Relaxed surfaces of Bi2Sn3Se3 (Pm-3m)

Miller indices refer to the conventional cell with roughly a = 6.1 Å. A slab's termination, or an adsorbate's site, needn't be the most stable one. Unless it was free, the lattice is the bulk crystal's, which may come from another functional.

A (100) slab (6 Bi, 9 Se and 9 Sn atoms), relaxed in r2SCAN+rVV10 with the first 8 atoms held:
24
Lattice="6.0901 0 0 0 6.0901 0 0 0 29.6852" pbc="T T F"
Bi 0 0 13.32
Se 3.045 0 13.32
Se 0 3.045 13.32
Sn 3.045 3.045 13.32
Se 0 0 16.365
Sn 3.045 0 16.365
Sn 0 3.045 16.365
Bi 3.045 3.045 16.365
Sn 3.045 3.045 7.118
Bi 0 0 7.324
Se 3.045 0 7.379
Se 0 3.045 7.379
Sn 3.045 0 10.203
Sn 0 3.045 10.203
Bi 3.045 3.045 10.186
Se 0 0 10.33
Bi 0 0 19.399
Se 3.045 0 19.482
Se 0 3.045 19.482
Sn 3.045 3.045 19.628
Se 0 0 22.213
Sn 3.045 0 22.263
Sn 0 3.045 22.263
Bi 3.045 3.045 22.785

A (210) slab (8 Bi, 12 Se and 12 Sn atoms), relaxed in r2SCAN+rVV10 with the first 12 atoms held:
32
Lattice="6.0901 0 0 0 13.6178 0 0 0 25.3543" pbc="T T F"
Bi 0 2.724 11.315
Se 3.045 2.724 11.315
Se 0 9.532 11.315
Sn 3.045 9.532 11.315
Se 0 0 12.677
Sn 3.045 0 12.677
Sn 0 6.809 12.677
Bi 3.045 6.809 12.677
Se 0 4.085 14.039
Sn 3.045 4.085 14.039
Bi 0 10.894 14.039
Se 3.045 10.894 14.039
Sn 3.045 10.6 7.19
Se 0 10.686 7.433
Bi 0 8.347 8.644
Sn 3.045 1.668 8.737
Se 3.045 8.295 8.693
Se 0 1.454 8.898
Bi 3.045 12.348 9.687
Sn 3.045 5.319 9.978
Sn 0 12.481 10.043
Se 0 5.394 10.204
Se 0 8.338 15.369
Bi 3.045 1.304 15.509
Sn 3.045 7.981 15.736
Sn 0 1.871 15.822
Se 3.045 5.335 16.579
Bi 0 4.805 16.681
Sn 3.045 11.94 16.65
Se 0 12.131 16.66
Sn 0 9.681 17.771
Bi 3.045 9.428 18.451

A (310) slab (12 Bi, 18 Se and 18 Sn atoms), relaxed in r2SCAN+rVV10 with the first 20 atoms held:
48
Lattice="6.0901 0 0 0 19.2585 0 0 0 27.941" pbc="T T F"
Sn 0 5.778 12.045
Bi 3.045 5.778 12.045
Bi 0 15.407 12.045
Se 3.045 15.407 12.045
Se 0 2.889 13.008
Sn 3.045 2.889 13.008
Se 0 12.518 13.008
Sn 3.045 12.518 13.008
Sn 0 0 13.97
Bi 3.045 0 13.97
Bi 0 9.629 13.97
Se 3.045 9.629 13.97
Se 0 6.74 14.933
Sn 3.045 6.74 14.933
Se 0 16.37 14.933
Sn 3.045 16.37 14.933
Bi 0 3.852 15.896
Se 3.045 3.852 15.896
Sn 0 13.481 15.896
Bi 3.045 13.481 15.896
Sn 3.045 1.036 7.487
Se 0 0.954 7.634
Bi 3.045 17.237 7.84
Sn 0 17.597 8.418
Se 0 14.341 9.444
Sn 3.045 14.51 9.432
Bi 3.045 11.461 9.865
Bi 0 2.336 10.044
Se 3.045 1.856 10.108
Sn 0 11.66 10.333
Sn 3.045 18.37 10.824
Se 0 18.197 11.105
Se 0 8.594 11.325
Sn 3.045 8.755 11.339
Se 0 1.082 16.653
Sn 3.045 1.141 16.8
Se 0 10.552 16.836
Sn 3.045 10.43 17.099
Bi 0 17.334 17.63
Se 3.045 17.312 17.666
Sn 0 8.008 17.844
Bi 3.045 7.39 18.05
Se 0 14.695 18.511
Sn 3.045 14.731 18.691
Se 3.045 11.518 19.694
Bi 0 11.701 19.946
Se 0 9.1 20.506
Sn 3.045 8.985 20.679

A (211) slab (10 Bi, 15 Se and 15 Sn atoms), relaxed in r2SCAN+rVV10 with the first 12 atoms held:
40
Lattice="8.6127 0 0 0 10.5483 0 0 0 26.8913" pbc="T T F"
Sn 2.153 3.516 12.203
Sn 6.46 3.516 12.203
Se 2.153 8.79 12.203
Se 6.46 8.79 12.203
Bi 0 1.758 13.446
Se 4.306 1.758 13.446
Bi 0 7.032 13.446
Sn 4.306 7.032 13.446
Sn 2.153 0 14.689
Sn 6.46 0 14.689
Se 2.153 5.274 14.689
Se 6.46 5.274 14.689
Sn 2.411 0.037 7.537
Sn 6.202 0.037 7.537
Bi 0 3.988 8.008
Bi 0 8.784 8.4
Sn 4.306 3.047 8.5
Se 4.306 8.952 8.569
Sn 1.749 6.15 9.004
Sn 6.864 6.15 9.004
Se 2.302 1.646 9.792
Se 6.311 1.646 9.792
Bi 4.306 5.271 10.644
Se 0 5.48 11.103
Sn 0 10.155 11.059
Bi 4.306 10.512 11.061
Se 0 9.014 15.931
Bi 4.306 8.785 15.992
Sn 0 3.408 16.114
Bi 4.306 3.473 16.142
Se 2.152 1.824 17.004
Se 6.46 1.824 17.004
Sn 2.201 6.825 17.353
Sn 6.411 6.825 17.353
Se 4.306 5.275 18.297
Bi 0 10.184 18.429
Bi 0 5.155 18.51
Sn 4.306 10.356 18.636
Se 2.114 8.711 19.417
Se 6.499 8.711 19.417
